Relaxed crystal structures

Al(H2PO4)3 (R3c), relaxed in r2SCAN+rVV10:
{"group": "R3c", "cell": {"a": 13.503, "c": 9.086}, "sites": [["Al", "6a", 0, 0, -0.0004], ["P", "18b", 0.1698, 0.0107, 0.2531], ["O", "18b", 0.1298, 0.0377, 0.1137], ["O", "18b", 0.0906, -0.0379, 0.3816], ["O", "18b", 0.2812, 0.1276, 0.2923], ["O", "18b", 0.2115, -0.078, 0.2164], ["H", "18b", 0.3211, 0.1289, 0.3841], ["H", "18b", 0.2035, -0.1256, 0.3033]]}

AlP3O6F6 (R-3c), relaxed in r2SCAN+rVV10:
{"group": "R-3c", "cell": {"a": 13.826, "c": 9.098}, "sites": [["Al", "6b", 0, 0, 0], ["P", "18e", 0.1602, 0, 0.25], ["O", "36f", 0.1258, 0.0381, 0.1176], ["F", "36f", 0.2778, 0.0934, 0.2913]]}

AlP3O6F6 (R-3), no spin, relaxed in r2SCAN+rVV10:
{"group": "R-3", "cell": {"a": 12.787, "c": 9.058}, "sites": [["Al", "3a", 0, 0, 0], ["Al", "3b", 0, 0, 0.5], ["P", "18f", 0.0261, 0.1832, 0.2402], ["O", "18f", 0.0389, 0.903, 0.8821], ["O", "18f", 0.0414, 0.1365, 0.3832], ["F", "18f", 0.0358, 0.7419, 0.7342], ["F", "18f", 0.0516, 0.5358, 0.8531]]}

PNF2 (Cmc21), relaxed in r2SCAN+rVV10:
{"group": "Cmc2_1", "cell": {"a": 8.373, "b": 5.143, "c": 4.907}, "sites": [["N", "4a", 0, 0.0999, 0], ["P", "4a", 0, -0.144, 0.1865], ["F", "8b", 0.1399, -0.3279, 0.1169]]}

ZrP2O5F4 (P21/m), relaxed in r2SCAN+rVV10:
{"group": "P2_1/m", "cell": {"a": 5.145, "b": 5.531, "c": 11.461, "beta": 101.08}, "sites": [["Zr", "2e", 0.1044, 0.25, 0.215], ["P", "2e", 0.1438, 0.25, 0.6479], ["P", "2e", 0.6737, 0.25, 0.9295], ["O", "2e", 0.8118, 0.25, 0.0574], ["O", "4f", 0.1071, 0.0193, 0.7094], ["O", "4f", 0.2841, 0.524, 0.1385], ["F", "2e", 0.3732, 0.25, 0.9322], ["F", "2e", 0.3782, 0.25, 0.3544], ["F", "2e", 0.4177, 0.25, 0.6153], ["F", "2e", 0.9617, 0.25, 0.525]]}

Zr2P4O11F6 (P21/m), relaxed in r2SCAN+rVV10:
{"group": "P2_1/m", "cell": {"a": 5.501, "b": 5.492, "c": 20.765, "beta": 98.04}, "sites": [["Zr", "2e", 0.0603, 0.25, 0.1151], ["Zr", "2e", 0.199, 0.75, 0.3475], ["P", "2e", 0.3051, 0.75, 0.0395], ["P", "2e", -0.1775, 0.75, 0.192], ["P", "2e", 0.4304, 0.25, 0.2695], ["P", "2e", -0.0649, 0.25, 0.4196], ["O", "4f", 0.2568, 0.5203, 0.0755], ["O", "2e", -0.1863, 0.25, 0.0306], ["O", "4f", -0.1316, 0.5206, 0.1553], ["O", "2e", 0.3105, 0.25, 0.1998], ["O", "2e", -0.0566, 0.75, 0.2616], ["O", "4f", 0.3837, 0.0224, 0.3066], ["O", "4f", -0.0163, 0.0182, 0.3867], ["F", "2e", 0.585, 0.75, 0.0368], ["F", "2e", -0.4577, 0.75, 0.1949], ["F", "2e", 0.7104, 0.25, 0.2667], ["F", "2e", 0.4288, 0.75, 0.4258], ["F", "2e", -0.3298, 0.25, 0.4336], ["F", "2e", 0.0779, 0.25, 0.4886]]}

Zr3P6O17F8 (P21/m), relaxed in r2SCAN+rVV10:
{"group": "P2_1/m", "cell": {"a": 5.589, "b": 5.481, "c": 30.127, "beta": 95.79}, "sites": [["Zr", "2e", 0.0442, 0.25, 0.079], ["Zr", "2e", 0.1304, 0.75, 0.2368], ["Zr", "2e", 0.2329, 0.25, 0.3961], ["P", "2e", 0.2954, 0.75, 0.0269], ["P", "2e", -0.2081, 0.75, 0.131], ["P", "2e", 0.3832, 0.25, 0.185], ["P", "2e", -0.1163, 0.25, 0.2896], ["P", "2e", 0.4734, 0.75, 0.3426], ["P", "2e", -0.0416, 0.75, 0.445], ["O", "4f", 0.2425, 0.5201, 0.0517], ["O", "2e", -0.1882, 0.25, 0.0211], ["O", "4f", -0.1547, 0.5201, 0.1063], ["O", "2e", 0.2762, 0.25, 0.1369], ["O", "4f", 0.3301, 0.02, 0.2097], ["O", "2e", -0.1014, 0.75, 0.179], ["O", "4f", -0.0653, 0.0203, 0.2644], ["O", "2e", 0.3654, 0.75, 0.2948], ["O", "2e", -0.0074, 0.25, 0.3373], ["O", "4f", 0.4217, 0.5219, 0.368], ["O", "4f", 0.0135, 0.5179, 0.4227], ["F", "2e", 0.5713, 0.75, 0.025], ["F", "2e", -0.484, 0.75, 0.1328], ["F", "2e", 0.6592, 0.25, 0.1831], ["F", "2e", -0.3927, 0.25, 0.2915], ["F", "2e", 0.7494, 0.75, 0.3407], ["F", "2e", 0.4455, 0.25, 0.4501], ["F", "2e", -0.3059, 0.75, 0.4537], ["F", "2e", 0.0838, 0.75, 0.4928]]}

Zr5P10O28F14 (C2/m), relaxed in r2SCAN+rVV10:
{"group": "C2/m", "cell": {"a": 50.879, "b": 5.485, "c": 5.556, "beta": 96.76}, "sites": [["Zr", "2a", 0, 0, 0], ["Zr", "4i", 0.0937, 0.5, 0.1017], ["Zr", "4i", 0.1882, 0, 0.2196], ["P", "4i", 0.0309, 0.5, -0.2482], ["P", "4i", 0.0629, 0, 0.3506], ["P", "4i", 0.125, 0, -0.1411], ["P", "4i", 0.1564, 0.5, 0.4561], ["P", "4i", 0.2174, 0.5, -0.0505], ["O", "8j", 0.0162, 0.2702, -0.1969], ["O", "4i", 0.0344, 0, 0.2387], ["O", "8j", 0.0775, 0.2299, 0.2996], ["O", "4i", 0.0594, 0.5, -0.1367], ["O", "8j", 0.1101, 0.2296, -0.0921], ["O", "4i", 0.1281, 0.5, 0.3434], ["O", "4i", 0.1533, 0, -0.0274], ["O", "8j", 0.1715, 0.2721, 0.4063], ["O", "8j", 0.2041, 0.268, 0.002], ["F", "4i", 0.0319, 0.5, -0.5256], ["F", "4i", 0.0618, 0, 0.628], ["F", "4i", 0.1261, 0, -0.4189], ["F", "4i", 0.1554, 0.5, 0.7336], ["F", "4i", 0.2202, 0, 0.4393], ["F", "4i", 0.2227, 0.5, -0.315], ["F", "4i", 0.2456, 0.5, 0.0819]]}

Al2Zr3P8O24F10 (P-1), relaxed in r2SCAN+rVV10:
{"group": "P-1", "cell": {"a": 5.717, "b": 5.39, "c": 20.107, "alpha": 86.54, "beta": 94.23, "gamma": 89.85}, "sites": [["Zr", "1a", 0, 0, 0], ["Zr", "2i", 0.057, 0.4465, 0.2356], ["Al", "2i", 0.1395, -0.0735, 0.4454], ["P", "2i", -0.2578, 0.4788, 0.0751], ["P", "2i", 0.3156, -0.0331, 0.1606], ["P", "2i", -0.1966, -0.0779, 0.3091], ["P", "2i", 0.3619, 0.4267, 0.398], ["O", "2i", -0.2239, 0.2541, 0.0355], ["O", "2i", -0.208, -0.2824, 0.0358], ["O", "2i", 0.1912, -0.0135, 0.0917], ["O", "2i", 0.2808, 0.191, 0.2004], ["O", "2i", 0.2669, 0.7281, 0.2001], ["O", "2i", -0.1331, 0.4582, 0.1439], ["O", "2i", -0.1753, 0.7018, 0.2672], ["O", "2i", -0.1528, 0.1646, 0.2709], ["O", "2i", 0.2361, 0.4362, 0.3289], ["O", "2i", 0.3099, -0.3536, 0.4376], ["O", "2i", 0.339, 0.1748, 0.4351], ["O", "2i", -0.0563, -0.1098, 0.3752], ["F", "2i", -0.523, 0.4863, 0.0858], ["F", "2i", 0.5805, -0.039, 0.1496], ["F", "2i", -0.4572, -0.068, 0.3249], ["F", "2i", 0.6257, 0.4445, 0.3866], ["F", "2i", 0.0841, -0.1703, 0.5274]]}

Zr3B2P8O24F10 (P-1), relaxed in r2SCAN+rVV10:
{"group": "P-1", "cell": {"a": 5.668, "b": 5.213, "c": 20.332, "alpha": 83.3, "beta": 96.06, "gamma": 90.89}, "sites": [["Zr", "1a", 0, 0, 0], ["Zr", "2i", 0.0664, 0.3792, 0.2375], ["B", "2i", 0.1637, -0.2135, 0.4292], ["P", "2i", -0.258, 0.4438, 0.0756], ["P", "2i", 0.3253, -0.0645, 0.1619], ["P", "2i", -0.1577, -0.1699, 0.3106], ["P", "2i", 0.3561, 0.3016, 0.4039], ["O", "2i", -0.2473, 0.2073, 0.0398], ["O", "2i", -0.1874, -0.3191, 0.0322], ["O", "2i", 0.1966, -0.0345, 0.0927], ["O", "2i", 0.3132, 0.1699, 0.1984], ["O", "2i", 0.2551, 0.6986, 0.2057], ["O", "2i", -0.1295, 0.4166, 0.1447], ["O", "2i", -0.1862, 0.5927, 0.275], ["O", "2i", -0.1529, 0.073, 0.2629], ["O", "2i", 0.2529, 0.3327, 0.3314], ["O", "2i", 0.3087, -0.4628, 0.439], ["O", "2i", 0.3089, 0.0326, 0.439], ["O", "2i", 0.0624, -0.1827, 0.3597], ["F", "2i", -0.5233, 0.4776, 0.0841], ["F", "2i", 0.589, -0.0987, 0.1525], ["F", "2i", -0.3775, -0.1569, 0.3484], ["F", "2i", 0.6287, 0.3073, 0.4044], ["F", "2i", -0.0008, -0.236, 0.4726]]}

Zr3B2P8O24F10 (P-1), relaxed in r2SCAN+rVV10:
{"group": "P-1", "cell": {"a": 6.767, "b": 5.109, "c": 18.467, "alpha": 82.15, "beta": 93.35, "gamma": 91.55}, "sites": [["Zr", "1a", 0, 0, 0], ["Zr", "2i", 0.0168, 0.3864, 0.2513], ["B", "2i", 0.172, -0.2274, 0.462], ["P", "2i", -0.2371, 0.4455, 0.0828], ["P", "2i", 0.2541, -0.0607, 0.1681], ["P", "2i", -0.1463, -0.1853, 0.3465], ["P", "2i", 0.317, 0.2952, 0.4173], ["O", "2i", -0.1802, 0.1777, 0.0655], ["O", "2i", -0.1712, -0.336, 0.025], ["O", "2i", 0.1893, -0.1105, 0.0913], ["O", "2i", 0.1957, 0.2071, 0.185], ["O", "2i", 0.1893, 0.7235, 0.2267], ["O", "2i", -0.1727, 0.49, 0.16], ["O", "2i", -0.1735, 0.5664, 0.3116], ["O", "2i", -0.1413, 0.0525, 0.2882], ["O", "2i", 0.2023, 0.3164, 0.3444], ["O", "2i", 0.2934, -0.4685, 0.4584], ["O", "2i", 0.2982, 0.0199, 0.461], ["O", "2i", 0.0342, -0.1908, 0.3983], ["F", "2i", -0.4654, 0.4492, 0.0788], ["F", "2i", 0.4824, -0.0623, 0.1722], ["F", "2i", -0.3283, -0.1635, 0.3906], ["F", "2i", 0.537, 0.3147, 0.4008], ["F", "2i", 0.0812, -0.2654, 0.5269]]}

Sc(H2PO4)3 (R3c), relaxed in r2SCAN+rVV10:
{"group": "R3c", "cell": {"a": 13.884, "c": 9.571}, "sites": [["Sc", "6a", 0, 0, 0.0012], ["P", "18b", 0.1775, 0.0067, 0.253], ["O", "18b", 0.1382, 0.0327, 0.1204], ["O", "18b", 0.1017, -0.034, 0.3768], ["O", "18b", 0.2892, 0.1182, 0.2873], ["O", "18b", 0.2114, -0.0845, 0.2173], ["H", "18b", 0.3222, 0.1229, 0.3799], ["H", "18b", 0.1994, -0.1331, 0.298]]}

Zr2P4O11F6 (P21/m), relaxed in r2SCAN+rVV10:
{"group": "P2_1/m", "cell": {"a": 9.562, "b": 5.461, "c": 14.445, "beta": 103.09}, "sites": [["Zr", "2e", 0.2023, 0.25, 0.1153], ["Zr", "2e", -0.0437, 0.75, 0.3568], ["P", "2e", -0.0326, 0.75, 0.12], ["P", "2e", 0.4472, 0.75, 0.1227], ["P", "2e", 0.1891, 0.25, 0.3473], ["P", "2e", -0.2756, 0.25, 0.3694], ["O", "4f", 0.0614, 0.5217, 0.1194], ["O", "4f", 0.367, 0.5158, 0.1167], ["O", "2e", -0.1533, 0.75, 0.03], ["O", "2e", -0.0954, 0.75, 0.2076], ["O", "4f", 0.1045, 0.019, 0.3521], ["O", "4f", -0.2071, 0.0154, 0.3525], ["O", "2e", 0.2604, 0.25, 0.264], ["F", "2e", 0.5355, 0.75, 0.0464], ["F", "2e", 0.5664, 0.75, 0.2136], ["F", "2e", 0.3128, 0.25, 0.4372], ["F", "2e", 0.0022, 0.75, 0.4945], ["F", "2e", -0.4289, 0.25, 0.3071], ["F", "2e", -0.3079, 0.25, 0.4685]]}

Zr2P4O11F6 (C2/m), relaxed in r2SCAN+rVV10:
{"group": "C2/m", "cell": {"a": 14.975, "b": 5.468, "c": 17.908, "beta": 121.79}, "sites": [["Zr", "4i", 0.2225, 0, 0.1187], ["Zr", "4i", 0.1847, 0.5, 0.3663], ["P", "4i", 0.3634, 0.5, 0.1059], ["P", "4i", 0.0863, 0.5, 0.1359], ["P", "4i", 0.3188, 0, 0.3467], ["P", "4i", 0.0351, 0, 0.3659], ["O", "8j", 0.3239, 0.2696, 0.1254], ["O", "4i", 0.1502, 0, -0.0163], ["O", "8j", 0.1227, 0.2698, 0.1129], ["O", "4i", 0.2979, 0, 0.2546], ["O", "4i", 0.1082, 0.5, 0.2281], ["O", "8j", 0.2821, 0.2304, 0.3689], ["O", "8j", 0.074, 0.2338, 0.3514], ["F", "4i", 0.484, 0.5, 0.172], ["F", "4i", -0.0349, 0.5, 0.0742], ["F", "4i", 0.4398, 0, 0.408], ["F", "4i", 0.2467, 0.5, 0.4919], ["F", "4i", -0.0854, 0, 0.3065], ["F", "4i", 0.047, 0, 0.4561]]}
